Relaxed structures: amorphous In46Sn24Zn20Ga10 oxide

A learned potential made each cell by melting and quenching, and DFT then relaxed it at 0 K.

A cell of the glass, with its volume free (Ga4In18O59Sn9Zn8), relaxed in r2SCAN+rVV10:
98
Lattice="10.8504 0 0 0 10.8504 0 0 0 10.8504" pbc="T T T"
O 2.368 9.343 0.237
Ga 0.447 9.59 0.213
Zn 6.933 9.875 0.151
O 5.099 10.624 0.201
O 0.379 0.562 0.479
O 3.386 4.892 0.574
Zn 9.495 6.538 0.729
In 7.479 3.479 0.811
Sn 1.403 5.095 0.806
Sn 4.805 1.661 0.901
O 4.698 7.625 0.921
O 10.397 8.519 1.409
O 1.259 3.272 1.688
O 8.005 10.386 1.665
In 1.757 1.204 1.936
Sn 3.26 8.596 1.928
O 6.497 1.872 1.984
O 6.423 5.04 1.953
In 4.552 5.796 2.038
O 2.079 6.906 2.002
O 10.728 5.467 2.145
O 8.318 7.144 2.167
O 8.613 3.868 2.525
Ga 8.808 8.93 2.456
O 3.713 1.626 2.573
In 10.523 3.435 3.024
O 2.346 9.976 3.132
O 5.179 10.168 3.077
In 0.255 7.26 3.154
Sn 6.999 0.385 3.285
Sn 7.798 5.574 3.365
O 4.116 7.499 3.51
O 0.446 1.461 3.567
O 4.048 4.756 3.812
O 10.085 9.064 3.962
O 7.515 9.335 3.981
Ga 4.106 0.533 4.123
Zn 10.095 0.133 4.334
O 8.49 1.227 4.42
O 9.513 6.422 4.543
In 5.548 8.572 4.619
O 6.779 6.839 4.705
Sn 3.134 6.167 4.847
O 1.548 7.342 4.818
O 5.857 1.103 4.962
O 10.813 3.743 5.033
O 7.679 4.477 5.085
O 3.157 1.739 5.212
In 1.986 9.362 5.21
Zn 4.104 3.392 5.259
In 8.563 8.147 5.381
O 4.017 9.899 5.523
In 1.167 2.124 5.577
In 7.464 2.549 5.809
O 0.642 0.005 5.868
O 2.577 4.622 6.014
In 9.571 5.01 6.125
O 4.428 6.967 6.168
O 5.577 3.733 6.545
In 6.232 5.766 6.545
O 6.667 9.042 6.57
In 5.576 10.754 6.893
O 9.532 9.025 6.992
O 1.59 8.571 7.259
O 8.71 3.6 7.418
O 8.022 6.6 7.41
O 6.988 1.511 7.574
O 1.082 2.645 7.574
Zn 3.442 7.738 7.646
O 0.043 5.465 7.733
Sn 0.22 10.125 7.743
Sn 1.89 4.422 7.897
O 4.433 0.82 8.291
In 7.94 8.73 8.294
O 10.112 0.891 8.43
In 5.29 2.705 8.404
O 1.805 0.02 8.743
O 3.509 3.65 8.733
O 2.573 6.242 8.656
In 0.685 7.219 8.717
O 5.573 6.015 8.79
O 4.386 8.936 8.777
Ga 8.359 1.223 8.889
In 9.713 4.07 9.172
O 7.588 10.487 9.311
Zn 7.402 6.101 9.352
O 10.621 8.975 9.426
In 1.032 1.756 9.617
Zn 4.1 5.207 9.701
Sn 3.528 10.505 9.699
O 0.864 3.852 9.879
Zn 5.3 7.738 9.976
O 7.258 7.98 10.121
O 8.676 2.487 10.189
O 5.707 2.969 10.479
O 8.506 5.154 10.518
O 0.283 6.349 10.527
O 2.992 1.387 10.79

A cell of the glass, with its volume free (Ga4In18O61Sn10Zn8), relaxed in r2SCAN+rVV10:
101
Lattice="10.8108 0 0 0 10.8108 0 0 0 10.8108" pbc="T T T"
Sn 5.518 4.632 0.011
O 6.385 6.419 0.073
O 4.751 2.666 0.178
Sn 2.813 6.954 0.275
In 8.514 6.592 0.386
O 9.594 0.257 0.526
O 10.072 2.681 0.533
In 7.693 10.302 0.558
In 0.689 4.2 0.707
Sn 10.703 9.345 0.841
O 7.313 3.768 0.92
O 6.149 9.042 0.879
In 2.808 1.4 1.119
O 1.526 8.21 1.29
O 3.831 10.43 1.256
O 10.075 5.539 1.449
O 2.042 5.58 1.549
O 4.096 7.544 1.762
O 1.022 0.041 1.863
O 4.987 4.809 1.948
In 5.984 2.531 2.014
O 1.605 2.872 2.063
O 6.784 0.646 2.155
Sn 5.86 6.773 2.261
O 7.76 6.208 2.444
In 10.532 1.594 2.457
Zn 8.637 4.422 2.547
O 10.008 8.398 2.531
Zn 3.197 4.259 2.647
Zn 2.35 9.504 2.584
O 4.062 2.313 2.843
In 0.641 6.797 2.752
In 5.291 10.097 2.802
O 9.165 0.277 3.478
O 6.521 8.486 3.464
O 9.938 3.27 3.623
O 7.146 3.231 3.682
O 3.383 10.595 3.896
In 8.706 9.052 3.974
O 2.46 5.036 4.247
O 1.698 8.261 4.151
O 5.497 5.946 4.287
In 7.806 1.392 4.522
O 10.734 6.015 4.543
O 5.775 0.735 4.733
Sn 3.749 1.726 4.762
In 0.782 3.948 4.871
Ga 6.2 4.284 4.863
O 1.843 2.175 5.255
Zn 9.065 5.5 5.36
O 8.379 7.338 5.372
O 4.661 3.466 5.458
In 6.276 7.508 5.46
Zn 0.546 7.591 5.607
In 2.718 9.447 5.575
O 4.725 8.837 5.678
O 10.093 9.374 5.679
In 3.633 5.34 5.895
O 7.391 9.645 5.982
O 7.522 4.599 6.12
O 8.983 1.327 6.276
O 3.728 0.534 6.464
Sn 5.601 10.464 6.546
O 10.296 4.476 6.62
Ga 10.436 0.102 6.749
O 5.209 6.224 7.033
O 2.537 7.831 7.006
Sn 8.766 8.526 7.107
Zn 9.697 2.85 7.236
O 1.386 10.162 7.179
O 2.112 5.146 7.278
O 6.357 1.384 7.406
O 10.592 7.548 7.506
Zn 4.394 7.805 7.849
O 0.341 1.547 7.859
In 7.106 5.447 8.005
In 2.425 1.189 8.055
O 7.513 7.418 8.066
O 3.69 2.926 8.219
O 5.522 9.346 8.232
O 9.18 10.246 8.167
Ga 7.903 0.79 8.264
In 0.051 5.586 8.368
Sn 1.424 8.529 8.561
Ga 2.734 4.367 8.814
O 8.96 2.175 8.962
Sn 5.302 1.999 9.106
O 6.295 3.854 9.091
O 3.998 0.511 9.29
O 8.91 5.263 9.399
O 1.018 4.107 9.49
O 3.338 8.297 9.622
O 1.139 6.895 9.745
O 0.661 9.915 9.822
O 6.823 0.693 9.853
Sn 10.651 1.256 9.89
O 3.755 5.385 10.031
O 1.755 1.642 10.144
In 4.818 9.686 10.244
Zn 8.532 3.508 10.307
O 9.02 8.541 10.804

A cell of the glass, with its volume free (Ga4In18O59Sn9Zn8), relaxed in r2SCAN+rVV10:
98
Lattice="10.7755 0 0 0 10.7755 0 0 0 10.7755" pbc="T T T"
Sn 9.568 0.118 0.188
O 0.418 4.648 0.301
In 3.982 2.332 0.382
O 8.118 9.391 0.704
O 3.442 4.238 1.011
Sn 1.79 8.594 1.004
Zn 4.993 7.981 1.101
O 0.002 9.471 1.065
O 3.259 7.187 1.217
In 6.546 0 1.324
In 7.704 5.096 1.368
O 6.016 6.515 1.839
In 9.519 7.988 1.846
O 9.88 0.829 2.034
O 6.139 3.853 2.1
O 2.33 10.233 2.17
O 4.373 1.515 2.329
In 0.562 4.179 2.281
O 0.817 7.478 2.499
O 5.329 9.397 2.525
O 1.553 2.45 2.63
In 4.389 5.252 2.574
O 9.33 4.005 2.768
O 8.512 6.449 2.757
Sn 0.824 0.646 3.042
O 7.229 1.165 2.953
Zn 8.837 2.198 2.959
O 2.128 5.067 3.318
O 8.308 9.054 3.365
Sn 3.909 10.598 3.422
Sn 5.765 2.442 3.502
In 6.797 7.521 3.614
Ga 1.437 6.619 4.026
O 4.408 3.819 4.224
Zn 2.582 3.088 4.321
O 10.025 1.422 4.447
Zn 9.059 5.21 4.392
O 4.962 6.463 4.364
O 0.391 9.839 4.367
O 2.337 0.927 4.483
Sn 9.171 10.29 4.608
O 5.03 0.905 4.748
O 10.63 6.29 4.886
O 3.312 9.307 4.925
O 6.835 3.271 5.004
O 7.46 6.114 5.245
O 6.077 8.705 5.52
O 2.512 6.693 5.634
Sn 5.809 4.853 5.734
O 7.89 0.455 5.86
O 9.365 3.868 5.942
Sn 4.238 7.735 5.862
Sn 1.746 10.431 5.963
Zn 10.765 2.501 6.079
O 1.717 3.331 6.06
O 9.111 8.965 6.181
In 5.936 10.647 6.227
Zn 7.992 2.419 6.257
In 10.553 7.481 6.533
O 4.255 4.052 6.938
In 7.36 7.612 6.88
O 0.215 0.75 6.97
In 2.229 5.042 7.036
O 5.457 6.454 7.046
O 1.164 8.93 7.102
O 2.863 0.445 7.456
Ga 8.8 4.716 7.51
O 6.978 4.3 7.624
O 8.953 6.577 7.718
O 4.009 8.651 7.661
In 9.043 10.609 7.718
In 3.945 2.213 7.896
O 0.892 6.379 7.906
O 5.551 0.79 7.997
O 8.482 1.85 8.047
O 7.529 9.133 8.37
O 10.195 4.349 8.632
Zn 5.097 5.031 8.58
In 2.243 7.903 8.601
O 3.291 5.827 8.871
In 1.29 0.584 8.99
In 4.631 9.968 9.219
O 10.293 10.067 9.268
In 7.075 2.477 9.413
O 2.634 2.143 9.543
Zn 10.242 6.266 9.511
O 5.184 3.279 9.553
O 2.541 9.58 9.992
Ga 7.577 8.297 10.051
Ga 10.072 3.4 10.167
O 5.723 8.414 10.196
O 10.723 1.702 10.309
O 1.091 7.256 10.348
O 8.299 3.816 10.616
O 5.021 0.52 10.75
O 7.801 1.041 10.729
In 2.345 5.562 10.713
O 8.694 6.9 10.67

A cell of the glass, with its volume free (Ga4In18O61Sn10Zn8), relaxed in r2SCAN+rVV10:
101
Lattice="10.9871 0 0 0 10.9871 0 0 0 10.9871" pbc="T T T"
O 9.045 1.056 0.015
O 1.796 1.113 0.062
O 3.079 8.994 0.174
O 4.906 0.585 0.259
Zn 9.202 7.225 0.254
Zn 9.01 3.163 0.541
Ga 6.219 7.906 0.983
Zn 6.25 1.738 1.124
In 10.844 0.825 1.225
O 0.625 9.917 1.204
Sn 3.362 1.279 1.296
O 10.797 3.015 1.264
O 7.211 6.389 1.257
O 7.386 3.23 1.434
O 7.044 9.544 1.393
In 5.867 4.645 1.551
O 4.523 2.833 1.854
O 1.766 7.166 1.884
O 9.821 7.013 2.011
O 3.947 5.292 2.253
O 5.054 8.151 2.406
In 2.24 9.162 2.35
O 2.119 1.953 2.734
O 3.692 10.729 2.718
Sn 5.658 10.062 2.842
O 6.402 0.871 2.861
Sn 0.415 6.203 2.95
O 10.021 1.096 3.052
O 1.323 4.444 3.246
In 8.169 6.288 3.158
Sn 3.215 3.66 3.288
Zn 8.121 1.159 3.515
In 10.635 3.056 3.535
O 6.288 5.469 3.71
O 9.861 5.085 3.835
In 4.394 6.608 3.801
O 1.133 10.07 4.09
O 3.115 8.223 4.254
O 8.602 2.761 4.524
O 8.621 10.467 4.524
In 2.534 0.745 4.625
O 3.996 2.249 4.65
O 0.62 6.966 4.838
O 5.779 9.626 4.814
In 10.457 0.139 5.073
O 0.707 1.86 5.05
O 3.412 4.785 5.052
O 8.193 7.012 5.125
Sn 1.581 8.678 5.599
O 5.01 7.066 5.805
In 6.714 5.704 5.894
In 9.88 5.99 5.887
Ga 4.415 8.979 5.869
In 7.42 10 6.032
O 3.005 10.182 6.031
Zn 1.945 5.56 6.12
O 6.139 3.69 6.174
Sn 7.97 2.673 6.386
Sn 4.219 3.228 6.413
O 6.777 0.932 6.545
O 0.03 9.551 6.524
Zn 0.516 2.749 6.827
O 9.706 1.664 6.912
O 0.377 4.709 6.867
O 8.455 4.651 6.942
O 2.456 7.294 6.915
O 2.482 2.325 6.951
O 8.292 9.03 7.544
O 10.221 7.044 7.642
O 3.861 4.778 7.727
Sn 4.275 6.839 7.8
O 4.883 8.792 7.758
O 6.28 6.184 8.003
Ga 6.235 1.19 8.335
O 4.67 2.162 8.25
Sn 10.212 8.934 8.347
O 7.555 2.485 8.499
Sn 2.663 1.791 8.895
In 10.502 5.387 8.862
In 7.325 7.823 8.902
In 9.731 1.637 9.029
O 0.735 2.499 8.966
O 2.984 10.833 8.954
In 7.449 4.537 9.085
O 10.714 10.747 9.073
O 6.562 10.706 9.342
O 0.765 8.23 9.519
Ga 4.123 4.535 9.614
O 9.442 3.722 9.698
O 8.566 6.217 9.689
O 3.654 6.362 9.694
In 4.647 9.847 9.821
O 8.888 8.798 10.122
O 5.768 8.099 10.237
In 1.423 10.085 10.217
O 2.994 3.268 10.292
O 5.777 4.405 10.375
O 0.77 5.447 10.5
Zn 1.015 3.535 10.782
In 2.031 7.091 10.757
Zn 7.958 10.411 10.805

A cell of the glass, with its volume free (Ga4In18O59Sn9Zn8), relaxed in r2SCAN+rVV10:
98
Lattice="10.8037 0 0 0 10.8037 0 0 0 10.8037" pbc="T T T"
O 10.613 6.33 0.015
O 1.447 3.804 0.204
In 10.631 10.198 0.222
Ga 7.889 1.12 0.253
O 1.014 1.092 0.46
O 2.867 6.758 0.479
O 5.289 7.783 0.478
O 3.412 1.908 0.563
O 7.424 6.08 0.59
Zn 8.943 7.231 0.622
Zn 5.164 2.558 0.797
Sn 5.742 9.652 1.15
O 9.003 0.007 1.395
In 2.707 10.79 1.398
In 1.057 7.118 1.469
O 6.372 0.769 1.582
In 8.216 4.37 1.602
O 1.191 9.278 1.803
In 1.062 2.773 2.036
In 5.973 6.778 2.192
O 9.699 7.707 2.392
O 6.982 8.665 2.409
O 4.229 9.741 2.482
O 8.172 2.565 2.636
O 5.26 3.026 2.778
O 9.946 4.687 2.842
O 2.428 1.209 3.093
O 2.462 4.014 3.09
In 8.788 9.612 3.058
O 7.347 5.57 3.292
Sn 6.629 1.632 3.472
O 1.444 6.842 3.495
O 10.789 1.928 3.582
O 4.624 6.083 3.593
Zn 1.251 8.765 3.742
Sn 3.61 2.572 3.959
In 9.245 6.404 3.968
O 7.638 0.095 4.347
In 9.338 3.199 4.316
Sn 2.806 5.6 4.339
O 10.422 9.693 4.389
In 4.177 10.01 4.515
O 4.963 1.147 4.645
In 6.05 4.821 4.806
In 1.012 0.662 4.903
O 7.165 2.953 5.036
O 2.264 9.768 4.978
O 4.126 4.064 5.306
O 8.576 8.036 5.375
O 5.409 8.727 5.47
O 1.309 4.85 5.609
O 2.437 2.116 5.728
O 8.957 5.174 5.732
O 2.946 6.851 6.015
In 7.087 9.719 5.988
O 10.053 2.673 6.213
Ga 10.104 9.191 6.207
O 6.162 6.156 6.336
Zn 6.816 2.026 6.69
O 0.296 10.703 6.737
Zn 1.064 3.2 6.769
Sn 1.267 6.242 7.024
In 8.041 6.675 7.014
In 4.709 7.461 7.006
In 3.867 2.836 7.156
O 10.608 7.639 7.189
O 6.119 0.332 7.26
Ga 9.213 4.067 7.312
O 8.686 9.966 7.308
O 5.749 3.43 7.582
In 9.839 1.096 7.855
O 8.251 2.549 7.984
O 0.002 4.86 7.975
O 4.199 9.141 8.253
O 7.199 7.96 8.405
O 3.51 1.245 8.531
O 0.664 2.228 8.505
O 8.046 5.096 8.51
O 2.788 3.852 8.647
O 1.945 6.705 8.815
Sn 5.09 0.087 8.983
O 4.588 6.633 8.992
Ga 8.154 9.473 9.096
Sn 6.862 3.549 9.265
Zn 0.229 7.755 9.256
O 9.069 0.367 9.672
Sn 2.14 2.17 9.821
Zn 0.303 4.769 9.841
Zn 6.374 6.87 9.844
Sn 3.296 8.213 9.843
O 6.176 1.677 9.927
O 1.457 9.133 9.935
In 3.525 5.156 10.071
O 9.44 8.589 10.12
O 6.664 9.989 10.122
O 5.406 4.28 10.569
O 4.063 10.07 10.676
O 8.195 3.047 10.785

A cell of the glass, with its volume free (Ga4In18O60Sn10Zn7), relaxed in r2SCAN+rVV10:
99
Lattice="10.7945 0 0 0 10.7945 0 0 0 10.7945" pbc="T T T"
O 8.552 5.441 0.028
O 10.4 10.647 0.448
In 5.781 2.048 0.724
O 7.891 9.535 0.703
Sn 6.661 5.727 0.847
O 5.349 10.605 0.854
Zn 9.613 8.901 1.082
Sn 9.622 3.927 1.204
O 2.421 1.216 1.259
In 1.122 7.253 1.384
Sn 3.432 10.064 1.388
Zn 3.195 4.539 1.464
O 7.491 1.43 1.564
O 4.851 5.528 1.777
O 4.584 8.416 2.018
Sn 6.491 9.142 1.999
In 0.268 0.696 2.124
O 4.578 2.879 2.198
O 1.818 9.179 2.195
O 7.563 4.506 2.299
O 7.045 7.185 2.398
O 9.828 2.363 2.479
O 1.911 3.61 2.613
O 10.318 5.211 2.64
O 2.294 6.175 2.695
O 10.038 7.837 2.714
Sn 2.94 1.983 3.141
O 3.899 0.113 3.22
Sn 4.214 6.807 3.206
In 8.095 1.149 3.538
In 8.616 6.197 3.453
In 5.948 3.866 3.601
O 9.651 10.529 3.59
O 1.388 0.801 3.861
O 6.744 9.946 3.863
Sn 1.047 4.905 3.977
Ga 9.944 8.761 4.322
In 2.402 9.619 4.346
O 6.449 2.068 4.363
O 5.188 5.541 4.463
O 3.547 7.885 4.686
O 3.641 2.363 4.918
In 5.009 0.724 5.097
O 0.518 3.297 5.075
O 8.265 4.881 5.117
O 8.587 7.648 5.158
O 10.751 6.136 5.318
O 0.595 9.262 5.318
O 2.486 5.131 5.397
In 10.703 0.557 5.458
O 8.87 1.684 5.65
Zn 9.509 3.462 5.711
In 7.114 8.996 5.904
O 3.538 10.336 5.983
In 2.23 3.133 6.388
In 4.281 5.693 6.371
O 8.99 10.077 6.384
O 5.686 7.439 6.5
O 6.263 0.027 6.637
Sn 9.034 6.021 6.614
Zn 4.034 8.617 6.596
Zn 1.254 6.3 6.754
O 1.065 1.421 6.952
O 4.165 3.628 7.013
Sn 7.871 0.982 7.385
O 2.746 7.27 7.428
O 9.718 4.222 7.629
O 7.072 2.828 7.742
O 7.501 5.789 7.974
O 10.22 6.986 7.963
O 1.737 4.738 8.06
O 7.61 8.611 8.082
In 9.659 9.036 8.125
O 0.836 9.647 8.425
Sn 6.164 7.258 8.543
O 9.495 0.533 8.628
Ga 0.597 0.661 8.572
O 4.713 5.67 8.577
O 4.664 8.726 8.592
In 5.221 3.445 8.684
Zn 0.347 3.768 9.054
In 8.13 4.051 9.084
In 2.416 8.489 9.131
O 6.976 0.666 9.311
Ga 2.932 5.468 9.304
In 5.192 10.469 9.455
O 1.16 2.047 9.593
O 4.451 1.718 9.774
Zn 10.124 6.271 9.857
O 3.075 10.128 10.223
Ga 2.738 2.141 10.44
O 9.168 2.766 10.383
O 3.222 3.958 10.423
O 2.499 6.861 10.447
O 6.304 3.91 10.464
O 6.234 7.267 10.513
In 8.586 0.704 10.684
O 10.697 7.886 10.66
O 0.282 4.762 10.764
